Relaxed structures from a DFT study of the Σ33 (441)[1-10] symmetric tilt grain boundary in CsCl-type RhAl

They can include metastable forms and reference structures, such as a clean host or a free molecule. Learned potentials proposed many of the starting structures, and made any amorphous part.

One form of the boundary (92 Al and 92 Rh atoms), relaxed in r2SCAN:
184
Lattice="8.4246 0 0 2.1061 12.0989 0 0 0 24.6465" pbc="T T T"
Rh 5.194 10.629 0.034
Rh 9.407 10.635 0.044
Al 3.094 9.171 0.314
Al 7.302 9.168 0.304
Rh 5.204 7.719 0.56
Rh 9.414 7.725 0.554
Al 3.1 6.239 0.796
Al 7.31 6.241 0.802
Rh 0.996 4.764 0.998
Rh 5.201 4.771 0.97
Al 3.079 3.293 1.26
Al 7.301 3.305 1.27
Rh 0.969 1.838 1.49
Rh 5.172 1.83 1.459
Al 3.08 0.336 1.812
Al 7.274 0.357 1.825
Rh 3.09 10.99 2.105
Rh 7.289 10.984 2.085
Al 5.197 9.587 2.47
Al 9.411 9.58 2.456
Rh 3.107 8.11 2.65
Rh 7.309 8.127 2.653
Al 5.218 6.636 2.842
Al 9.416 6.656 2.802
Rh 3.115 5.111 3.032
Rh 7.327 5.139 3.036
Al 5.191 3.628 3.283
Al 0.93 3.591 3.447
Rh 3.015 2.152 3.52
Rh 7.194 2.211 3.517
Al 0.837 0.736 3.773
Al 5.21 0.708 3.79
Rh 9.36 11.386 4.19
Rh 5.156 11.47 4.217
Rh 5.246 8.532 4.812
Rh 9.456 8.525 4.801
Al 3.116 10.073 4.811
Al 7.31 10.08 4.847
Rh 1.09 5.546 4.927
Al 3.162 7.002 4.888
Al 7.369 6.975 4.879
Rh 5.252 5.476 4.974
Al 3.441 3.762 5.339
Al 2.107 1.204 5.903
Rh 4.47 1.526 5.882
Rh 8.169 1.523 5.925
Al 6.318 3.329 5.903
Al 0.769 3.758 6.468
Rh 7.384 5.47 6.832
Rh 3.127 5.553 6.882
Al 5.271 6.977 6.927
Al 9.475 7 6.919
Rh 3.181 8.546 7.001
Rh 7.391 8.511 7
Al 5.308 10.069 7.003
Al 9.54 10.084 6.953
Rh 7.488 11.378 7.616
Rh 3.269 11.475 7.589
Al 3.377 0.737 8.033
Al 7.425 0.706 8.016
Rh 1.197 2.152 8.287
Rh 5.442 2.211 8.292
Al 3.281 3.593 8.362
Al 7.446 3.626 8.522
Rh 1.1 5.111 8.777
Rh 5.309 5.138 8.768
Al 7.422 6.635 8.962
Al 3.219 6.657 9.009
Rh 5.323 8.128 9.153
Rh 9.535 8.11 9.158
Al 3.225 9.59 9.338
Al 7.44 9.576 9.349
Rh 5.336 10.994 9.704
Rh 9.559 10.979 9.719
Al 1.132 0.336 9.995
Al 5.362 0.356 9.982
Rh 3.243 1.839 10.317
Rh 7.464 1.828 10.347
Al 1.134 3.291 10.542
Al 5.335 3.308 10.542
Rh 3.216 4.765 10.813
Rh 7.437 4.769 10.832
Al 1.115 6.245 11.021
Al 5.325 6.234 10.995
Rh 7.434 7.719 11.243
Rh 3.222 7.724 11.258
Al 5.334 9.172 11.491
Al 9.544 9.167 11.503
Rh 3.229 10.629 11.774
Rh 7.443 10.635 11.762
Al 3.234 0.007 12.056
Al 9.553 12.091 12.074
Rh 1.124 1.463 12.367
Rh 5.337 1.47 12.357
Al 3.229 2.931 12.628
Al 7.437 2.927 12.638
Rh 1.116 4.374 12.877
Rh 5.327 4.38 12.883
Al 3.22 5.858 13.126
Al 7.431 5.86 13.119
Rh 5.33 7.328 13.293
Rh 9.535 7.335 13.322
Al 3.23 8.793 13.593
Al 7.451 8.805 13.584
Rh 5.358 10.269 13.782
Rh 9.561 10.261 13.813
Al 3.257 11.742 14.148
Al 7.45 11.763 14.135
Rh 3.242 1.115 14.409
Rh 7.441 1.109 14.428
Al 1.12 2.519 14.779
Al 5.333 2.512 14.794
Rh 3.222 3.971 14.976
Rh 7.423 3.988 14.973
Al 1.115 5.443 15.126
Al 5.313 5.462 15.165
Rh 3.204 6.96 15.36
Rh 7.416 6.988 15.355
Al 5.34 8.471 15.606
Al 9.601 8.508 15.77
Rh 3.337 9.888 15.84
Rh 7.516 9.947 15.843
Al 5.321 11.391 16.113
Al 9.694 11.363 16.096
Rh 5.375 0.629 16.541
Rh 1.171 0.713 16.514
Al 7.414 2.026 17.134
Rh 1.075 3.574 17.124
Rh 5.284 3.567 17.136
Al 3.221 2.019 17.17
Al 3.162 5.124 17.202
Al 7.369 5.097 17.211
Rh 5.279 6.623 17.297
Rh 9.441 6.553 17.251
Al 7.09 8.337 17.663
Al 4.213 8.77 18.226
Rh 2.362 10.576 18.248
Rh 6.061 10.573 18.205
Al 8.424 10.895 18.226
Al 9.762 8.341 18.792
Al 1.056 5.099 19.243
Rh 7.404 6.546 19.205
Rh 3.146 6.628 19.155
Al 0.99 2.015 19.277
Al 5.223 2.03 19.326
Rh 3.14 3.588 19.323
Rh 7.35 3.553 19.324
Al 5.26 5.122 19.25
Rh 7.262 0.624 19.912
Rh 3.043 0.721 19.939
Al 3.106 11.393 20.339
Al 7.153 11.362 20.356
Rh 5.089 9.888 20.616
Rh 9.333 9.947 20.61
Al 7.25 8.506 20.685
Al 3.085 8.473 20.846
Rh 5.222 6.961 21.091
Rh 9.431 6.988 21.1
Al 7.312 5.442 21.332
Al 3.109 5.464 21.286
Rh 0.996 3.989 21.481
Rh 5.208 3.971 21.477
Al 3.09 2.523 21.672
Al 7.306 2.509 21.662
Rh 0.972 1.12 22.042
Rh 5.195 1.105 22.027
Al 5.168 11.742 22.305
Al 9.399 11.763 22.319
Rh 7.288 10.26 22.641
Rh 3.067 10.271 22.67
Al 5.196 8.791 22.866
Al 9.397 8.808 22.865
Rh 7.315 7.334 23.137
Rh 3.094 7.33 23.155
Al 5.206 5.865 23.318
Al 9.416 5.853 23.345
Rh 3.097 4.38 23.566
Rh 7.309 4.374 23.581
Al 0.987 2.932 23.826
Al 5.196 2.927 23.815
Rh 3.087 1.464 24.086
Rh 7.301 1.47 24.097
Al 0.978 0.008 24.398
Al 7.297 12.092 24.379

One form of the boundary (94 Al and 94 Rh atoms), relaxed in r2SCAN:
188
Lattice="8.4246 0 0 -2.1061 12.0989 0 0 0 25.1086" pbc="T T T"
Al 2.127 6.048 0.033
Rh 0.015 4.571 0.292
Rh 4.246 4.572 0.293
Al 6.348 3.12 0.543
Al 2.119 3.119 0.597
Rh 4.233 1.649 0.806
Rh 0.019 1.665 0.821
Al 6.344 0.209 1.001
Al 2.12 0.186 1.075
Rh 2.125 10.816 1.268
Rh 6.338 10.809 1.257
Al 0.022 9.341 1.536
Al 4.236 9.32 1.543
Rh 6.344 7.872 1.74
Rh 2.133 7.874 1.775
Al 4.236 6.404 2.04
Al 0.032 6.351 2.083
Rh 2.12 4.937 2.34
Rh 6.355 4.92 2.322
Al 4.233 3.448 2.647
Al 0.028 3.554 2.781
Rh 2.115 2.054 2.935
Rh 6.347 2.063 2.929
Al 0.025 0.623 3.106
Al 4.221 0.624 3.11
Rh 4.229 11.234 3.23
Rh 0.015 11.184 3.333
Al 2.103 9.626 3.642
Al 6.369 9.638 3.625
Rh 0.026 8.169 3.757
Rh 4.258 8.206 3.839
Al 6.357 6.737 4.04
Al 2.191 6.752 4.201
Rh 4.212 5.248 4.266
Rh 0.039 5.384 4.509
Rh 4.208 2.48 5.124
Al 6.327 4.007 5.113
Al 2.11 1 5.241
Al 6.322 1.002 5.239
Rh 0.015 2.505 5.163
Al 2.142 4.13 5.342
Al 4.215 10.168 5.311
Rh 2.1 11.598 5.266
Rh 6.33 11.604 5.268
Al 0.003 9.813 5.529
Al 4.92 6.327 6.218
Rh 7.064 7.673 6.202
Rh 1.313 7.707 6.251
Rh 4.179 8.477 6.924
Al 2.118 9.923 7.07
Al 6.27 9.907 7.062
Al -0.001 0.965 7.32
Al 4.198 0.97 7.311
Rh -0.009 11.561 7.261
Rh 4.201 11.563 7.286
Rh 2.09 2.478 7.431
Rh 6.321 2.456 7.429
Al -0.024 4.049 7.388
Al 4.204 3.924 7.57
Rh 2.102 5.36 8.088
Rh 6.275 5.363 8.12
Al -0.021 6.828 8.21
Al 4.145 6.74 8.631
Rh 2.101 8.212 8.848
Rh 6.271 8.205 8.842
Al -0.023 9.644 8.922
Al 4.193 9.708 9.073
Rh 2.081 11.215 9.258
Rh 6.311 11.208 9.253
Al 2.089 0.625 9.431
Al 6.303 0.623 9.451
Rh -0.017 2.071 9.614
Rh 4.196 2.07 9.62
Al 2.068 3.546 9.81
Al 6.314 3.525 9.831
Rh 4.192 4.912 10.245
Rh -0.029 4.972 10.162
Al 2.064 6.376 10.496
Al 6.307 6.383 10.509
Rh -0.024 7.883 10.782
Rh 4.186 7.883 10.878
Al 6.303 9.352 11.05
Al 2.078 9.354 11.052
Rh -0.021 10.832 11.281
Rh 4.194 10.846 11.322
Al -0.018 0.218 11.512
Al 4.191 0.222 11.513
Rh 2.085 1.682 11.731
Rh 6.3 1.682 11.744
Al -0.021 3.148 11.963
Al 4.189 3.118 12.017
Rh 2.082 4.578 12.261
Rh 6.295 4.579 12.274
Al -0.027 6.057 12.537
Al 4.192 6.051 12.588
Rh 2.073 7.527 12.847
Rh 6.304 7.528 12.847
Al -0.029 8.979 13.098
Al 4.2 8.98 13.151
Rh 2.086 10.45 13.361
Rh 6.299 10.434 13.375
Al -0.025 11.89 13.555
Al 4.199 11.913 13.629
Rh -0.02 1.29 13.811
Rh 4.194 1.283 13.822
Al 2.083 2.779 14.097
Al 6.296 2.758 14.091
Rh -0.026 4.227 14.294
Rh 4.185 4.224 14.329
Al 2.083 5.695 14.594
Al 6.286 5.748 14.638
Rh -0.037 7.179 14.876
Rh 4.199 7.162 14.894
Al 2.085 8.65 15.202
Al 6.291 8.545 15.335
Rh -0.029 10.036 15.483
Rh 4.204 10.045 15.489
Al 2.097 11.475 15.665
Al 6.293 11.476 15.66
Rh 2.09 0.865 15.784
Rh 6.304 0.915 15.887
Al -0.05 2.461 16.18
Al 4.215 2.472 16.196
Rh 6.293 3.93 16.312
Rh 2.061 3.893 16.394
Al -0.038 5.362 16.595
Al 4.127 5.347 16.755
Rh 2.106 6.851 16.82
Rh 6.28 6.715 17.063
Al -0.009 8.092 17.667
Rh 2.11 9.619 17.678
Rh 6.304 9.594 17.718
Rh -0.011 0.495 17.822
Rh 4.219 0.501 17.82
Al -0.004 11.097 17.794
Al 4.209 11.099 17.795
Al 2.104 1.931 17.865
Al 4.177 7.969 17.896
Al 6.315 2.286 18.084
Rh -0.746 4.426 18.756
Rh 5.006 4.392 18.806
Al 1.399 5.772 18.773
Rh 2.139 3.622 19.478
Al 0.049 2.192 19.616
Al 4.2 2.176 19.624
Rh 2.117 0.536 19.84
Rh 6.328 0.538 19.815
Al 6.343 8.05 19.942
Al 2.121 11.129 19.865
Al 6.319 11.134 19.875
Rh -0.002 9.643 19.983
Rh 4.228 9.621 19.985
Al 2.114 8.175 20.124
Rh 4.216 6.739 20.642
Rh 0.044 6.736 20.674
Al 6.34 5.271 20.764
Al 2.173 5.358 21.185
Rh 0.047 3.894 21.396
Rh 4.218 3.887 21.402
Al 6.342 2.455 21.476
Al 2.125 2.391 21.628
Rh 0.008 0.891 21.807
Rh 4.237 0.884 21.812
Al 0.015 11.476 22.006
Al 4.23 11.474 21.986
Rh 2.123 10.029 22.174
Rh 6.336 10.028 22.169
Al 0.005 8.574 22.386
Al 4.25 8.553 22.364
Rh 6.347 7.127 22.716
Rh 2.126 7.187 22.799
Al 4.255 5.723 23.05
Al 0.012 5.716 23.064
Rh 6.342 4.216 23.336
Rh 2.132 4.216 23.432
Al 0.015 2.747 23.604
Al 4.241 2.745 23.606
Rh 6.339 1.267 23.835
Rh 2.124 1.252 23.877
Al 2.128 11.877 24.067
Al 6.336 11.881 24.066
Rh 0.019 10.417 24.298
Rh 4.233 10.417 24.285
Al 6.339 8.951 24.518
Al 2.129 8.98 24.572
Rh 0.023 7.52 24.828
Rh 4.237 7.52 24.816
Al 6.346 6.042 25.092

One form of the boundary (44 Al and 44 Rh atoms), relaxed in r2SCAN:
88
Lattice="4.2123 0 0 2.1061 12.0989 0 0 0 23.655" pbc="T T T"
Rh 4.362 6.347 0.233
Al 2.252 4.901 0.494
Rh 4.352 3.455 0.731
Al 2.241 1.966 0.948
Rh 0.135 0.488 1.11
Al 4.372 11.115 1.373
Rh 2.283 9.656 1.584
Al 4.4 8.182 2.01
Rh 2.276 6.713 2.304
Al 4.351 5.308 2.725
Rh 2.218 3.826 2.851
Al 4.324 2.346 2.967
Rh 2.211 0.83 3.128
Al 2.329 11.413 3.441
Rh 4.489 10.044 3.639
Al 2.411 8.679 3.911
Rh 4.479 7.24 4.414
Rh 4.212 1.085 5.029
Al 2.118 2.485 5.042
Rh 4.235 4.104 5.042
Al 2.176 5.596 5.032
Al 1.768 8.167 6.258
Rh 3.872 9.641 6.306
Al 6.058 11.116 6.386
Rh 2.009 0.633 6.848
Al 4.105 2.204 7.125
Rh 2.007 3.684 7.253
Al 4.083 5.179 7.377
Rh 1.943 6.466 7.968
Al 4.007 7.919 8.119
Rh 1.908 9.398 8.428
Al 4.039 10.86 8.548
Rh 4.078 0.239 8.848
Al 1.976 1.738 9.063
Rh 4.08 3.24 9.364
Al 1.965 4.662 9.679
Rh 4.064 6.108 9.985
Al 1.949 7.567 10.226
Rh 4.053 9.034 10.481
Al 1.955 10.509 10.687
Rh 4.069 11.978 10.895
Al 4.066 1.35 11.117
Rh 1.955 2.832 11.41
Al 4.06 4.314 11.759
Rh 1.956 5.752 12.061
Al 4.067 7.198 12.322
Rh 1.967 8.644 12.559
Al 4.078 10.133 12.775
Rh 6.183 11.611 12.938
Al 1.946 0.984 13.2
Rh 4.035 2.443 13.412
Al 1.919 3.917 13.837
Rh 4.042 5.386 14.131
Al 1.968 6.791 14.553
Rh 4.1 8.273 14.678
Al 1.994 9.753 14.794
Rh 4.107 11.269 14.955
Al 3.99 0.686 15.268
Rh 1.829 2.055 15.466
Al 3.907 3.419 15.738
Rh 1.839 4.858 16.241
Al 4.143 6.503 16.86
Rh 2.083 7.995 16.869
Al 4.201 9.614 16.869
Rh 2.106 11.014 16.856
Rh 2.446 2.458 18.134
Al 4.551 3.932 18.085
Al 0.26 0.983 18.213
Rh 4.309 11.466 18.676
Al 2.213 9.895 18.953
Rh 4.312 8.415 19.081
Al 2.235 6.919 19.205
Rh 4.375 5.633 19.795
Al 2.312 4.18 19.946
Rh 4.41 2.701 20.255
Al 2.28 1.239 20.376
Rh 2.24 11.86 20.676
Al 4.343 10.361 20.891
Rh 2.239 8.859 21.191
Al 4.353 7.437 21.507
Rh 2.255 5.991 21.812
Al 4.369 4.532 22.054
Rh 2.266 3.065 22.308
Al 4.363 1.59 22.514
Rh 2.25 0.121 22.722
Al 2.253 10.749 22.945
Rh 4.363 9.266 23.238
Al 2.259 7.784 23.587

One form of the boundary (44 Al and 44 Rh atoms), relaxed in r2SCAN:
88
Lattice="4.2123 0 0 2.1061 12.0989 0 0 0 23.6701" pbc="T T T"
Rh 4.212 4.405 0.299
Al 2.106 2.959 0.511
Rh 4.212 1.454 0.777
Al 4.212 12.049 0.98
Rh 2.106 10.531 1.222
Al 4.212 9.032 1.491
Rh 2.106 7.601 1.757
Al 4.212 6.175 2.084
Rh 2.106 4.767 2.406
Al 4.212 3.32 2.585
Rh 2.106 1.837 2.781
Al 4.212 0.302 3.013
Rh 4.212 10.898 3.213
Al 2.106 9.393 3.576
Rh 4.212 7.957 3.839
Al 2.106 6.563 4.331
Rh 4.212 5.132 4.568
Al 2.106 3.69 4.732
Rh 4.212 2.208 4.834
Al 2.106 0.708 4.93
Rh 2.106 11.255 5.186
Al 4.212 9.732 5.537
Rh 2.106 8.355 5.997
Al 4.212 6.973 6.672
Rh 2.106 5.472 6.839
Al 4.212 0.931 6.941
Rh 2.106 2.473 6.919
Al 4.212 3.954 6.922
Rh 4.212 11.631 6.97
Al 4.212 9.62 8.272
Rh 2.106 11.301 8.698
Al 2.106 0.811 8.938
Rh 4.212 2.337 8.996
Al 2.106 3.853 9.059
Al 2.106 6.86 9.108
Rh 4.212 5.302 9.22
Rh 4.212 8.037 10.07
Al 2.106 9.452 10.284
Rh 4.212 10.971 10.605
Al 4.212 0.404 10.816
Rh 2.106 1.955 11.052
Al 4.212 3.45 11.226
Rh 2.106 4.879 11.431
Al 4.212 6.26 11.761
Rh 2.106 7.694 12.134
Al 4.212 9.14 12.346
Rh 2.106 10.645 12.612
Al 2.106 0.05 12.815
Rh 4.212 1.568 13.057
Al 2.106 3.067 13.326
Rh 4.212 4.498 13.592
Al 2.106 5.924 13.919
Rh 4.212 7.332 14.241
Al 2.106 8.779 14.42
Rh 4.212 10.262 14.616
Al 2.106 11.797 14.848
Rh 2.106 1.2 15.048
Al 4.212 2.706 15.411
Rh 2.106 4.142 15.674
Al 4.212 5.536 16.166
Rh 2.106 6.967 16.403
Al 4.212 8.409 16.567
Rh 2.106 9.89 16.669
Al 4.212 11.39 16.765
Rh 4.212 0.844 17.021
Al 2.106 2.367 17.372
Rh 4.212 3.744 17.832
Al 2.106 5.126 18.507
Rh 4.212 6.627 18.674
Rh 2.106 0.468 18.805
Al 2.106 8.145 18.757
Rh 4.212 9.626 18.754
Al 2.106 11.168 18.776
Al 2.106 2.479 20.107
Rh 4.212 0.798 20.533
Rh 2.106 9.761 20.831
Al 4.212 11.288 20.773
Al 4.212 5.238 20.943
Al 4.212 8.246 20.894
Rh 2.106 6.797 21.055
Rh 2.106 4.062 21.905
Al 4.212 2.647 22.119
Rh 2.106 1.128 22.44
Al 2.106 11.695 22.651
Rh 4.212 10.144 22.887
Al 2.106 8.648 23.061
Rh 4.212 7.22 23.266
Al 2.106 5.839 23.597

One form of the boundary (46 Al and 46 Rh atoms), relaxed in r2SCAN:
92
Lattice="4.2123 0 0 2.1061 12.0989 0 0 0 24.7536" pbc="T T T"
Rh 5.265 10.495 0.225
Al 3.159 9.037 0.467
Rh 5.265 7.567 0.74
Al 3.159 6.075 0.978
Rh 1.053 4.582 1.194
Al 3.159 3.117 1.448
Rh 1.053 1.658 1.651
Al 3.159 0.18 1.986
Rh 3.159 10.839 2.273
Al 5.265 9.44 2.62
Rh 3.159 7.97 2.819
Al 5.265 6.511 2.987
Rh 3.159 4.975 3.234
Al 1.053 3.429 3.523
Rh 3.159 1.987 3.691
Al 1.053 0.507 4.017
Rh 5.265 11.237 4.384
Al 3.159 9.917 4.942
Rh 5.265 8.394 4.976
Rh 1.053 5.403 5.147
Al 3.159 6.908 5.067
Al 3.159 3.632 5.492
Rh 1.053 2.129 5.774
Al 1.053 4.106 7.107
Rh 3.159 5.564 7.132
Al 5.265 7.065 7.141
Rh 3.159 8.58 7.171
Al 5.265 10.191 7.184
Al 3.159 1.11 7.293
Rh 3.159 11.617 7.697
Rh 1.053 2.242 8.573
Al 3.159 3.687 8.814
Rh 1.053 5.322 9.134
Al 3.159 6.83 9.237
Rh 5.265 8.282 9.357
Al 3.159 9.783 9.472
Rh 5.265 11.179 9.833
Al 1.053 0.45 10.181
Rh 3.159 1.957 10.577
Al 1.053 3.407 10.815
Rh 3.159 4.938 11.085
Al 5.265 6.446 11.321
Rh 3.159 7.909 11.488
Al 5.265 9.382 11.668
Rh 3.159 10.792 11.973
Al 3.159 0.142 12.264
Rh 1.053 1.604 12.602
Al 3.159 3.062 12.844
Rh 1.053 4.532 13.116
Al 3.159 6.023 13.355
Rh 5.265 7.517 13.571
Al 3.159 8.981 13.825
Rh 5.265 10.441 14.027
Al 3.159 11.918 14.363
Rh 3.159 1.26 14.65
Al 1.053 2.659 14.997
Rh 3.159 4.128 15.196
Al 1.053 5.588 15.364
Rh 3.159 7.124 15.611
Al 5.265 8.669 15.9
Rh 3.159 10.112 16.068
Al 5.265 11.592 16.394
Rh 1.053 0.862 16.761
Al 3.159 2.182 17.319
Rh 1.053 3.705 17.352
Al 3.159 5.191 17.444
Rh 5.265 6.696 17.524
Al 3.159 8.467 17.869
Rh 5.265 9.97 18.151
Rh 3.159 3.519 19.548
Al 1.053 5.034 19.518
Rh 3.159 6.535 19.508
Al 5.265 7.993 19.484
Al 1.053 1.908 19.561
Al 3.159 10.989 19.67
Rh 3.159 0.482 20.074
Rh 5.265 9.857 20.95
Al 3.159 8.412 21.191
Rh 5.265 6.777 21.511
Al 3.159 5.269 21.614
Rh 1.053 3.817 21.734
Al 3.159 2.316 21.849
Rh 1.053 0.92 22.209
Al 5.265 11.649 22.557
Rh 3.159 10.142 22.954
Al 5.265 8.692 23.192
Rh 3.159 7.161 23.462
Al 1.053 5.652 23.698
Rh 3.159 4.19 23.865
Al 1.053 2.717 24.045
Rh 3.159 1.307 24.35
Al 3.159 11.957 24.641

The cleaved cell (44 Al and 44 Rh atoms), relaxed in r2SCAN:
88
Lattice="4.2123 0 0 2.1061 12.0989 0 0 0 36.655" pbc="T T F"
Al 1.944 8.362 6.998
Rh 4.05 9.799 7.234
Al 6.155 11.303 7.299
Rh 1.941 0.644 7.702
Al 4.047 2.126 7.814
Rh 1.942 3.579 8.213
Al 4.048 5.042 8.268
Rh 1.944 6.487 8.696
Al 4.05 7.887 8.829
Rh 1.944 9.408 9.257
Al 4.049 10.896 9.421
Rh 4.048 0.239 9.709
Al 1.939 1.738 9.911
Rh 4.044 3.193 10.227
Al 1.939 4.65 10.453
Rh 4.048 6.112 10.769
Al 1.944 7.55 10.987
Rh 4.053 9.027 11.271
Al 1.947 10.5 11.519
Rh 4.051 11.976 11.736
Al 4.043 1.35 11.968
Rh 1.93 2.831 12.251
Al 4.038 4.309 12.551
Rh 1.938 5.749 12.852
Al 4.053 7.195 13.111
Rh 1.955 8.634 13.354
Al 4.064 10.122 13.582
Rh 6.169 11.608 13.768
Al 1.926 0.987 14.031
Rh 4.013 2.448 14.242
Al 1.896 3.92 14.644
Rh 4.022 5.391 14.93
Al 1.951 6.792 15.345
Rh 4.086 8.268 15.481
Al 1.98 9.746 15.597
Rh 4.095 11.263 15.77
Al 3.968 0.693 16.092
Rh 1.809 2.056 16.292
Al 3.883 3.435 16.546
Rh 1.813 4.866 17.045
Al 4.131 6.503 17.674
Rh 2.073 7.995 17.672
Al 4.192 9.611 17.675
Rh 2.098 11.009 17.665
Rh 2.448 2.441 18.937
Al 4.557 3.906 18.893
Al 0.258 0.963 19.045
Rh 4.309 11.457 19.499
Al 2.213 9.902 19.767
Rh 4.311 8.418 19.887
Al 2.237 6.921 20.006
Rh 4.379 5.629 20.575
Al 2.317 4.166 20.747
Rh 4.416 2.682 21.058
Al 2.285 1.223 21.199
Rh 2.243 11.849 21.511
Al 4.344 10.362 21.72
Rh 2.239 8.87 22.005
Al 4.355 7.447 22.295
Rh 2.261 5.992 22.574
Al 4.377 4.518 22.834
Rh 2.276 3.035 23.092
Al 4.373 1.563 23.34
Rh 2.257 0.1 23.568
Al 2.253 10.742 23.811
Rh 4.358 9.278 24.073
Al 2.255 7.816 24.368
Rh 4.366 6.357 24.624
Al 2.263 4.888 24.875
Rh 4.371 3.415 25.137
Al 2.263 1.923 25.431
Rh 0.154 0.465 25.631
Al 4.365 11.109 25.936
Rh 2.258 9.654 26.128
Al 4.365 8.2 26.453
Rh 2.26 6.726 26.652
Al 4.368 5.273 26.958
Rh 2.262 3.802 27.161
Al 4.368 2.31 27.467
Rh 2.262 0.82 27.691
Al 2.26 11.484 28.106
Rh 4.366 10.002 28.166
Al 2.26 8.563 28.566
Rh 4.366 7.09 28.672
Al 2.261 5.652 29.064
Rh 4.367 4.192 29.166
Al 2.262 2.676 29.518
Rh 4.369 1.35 29.657
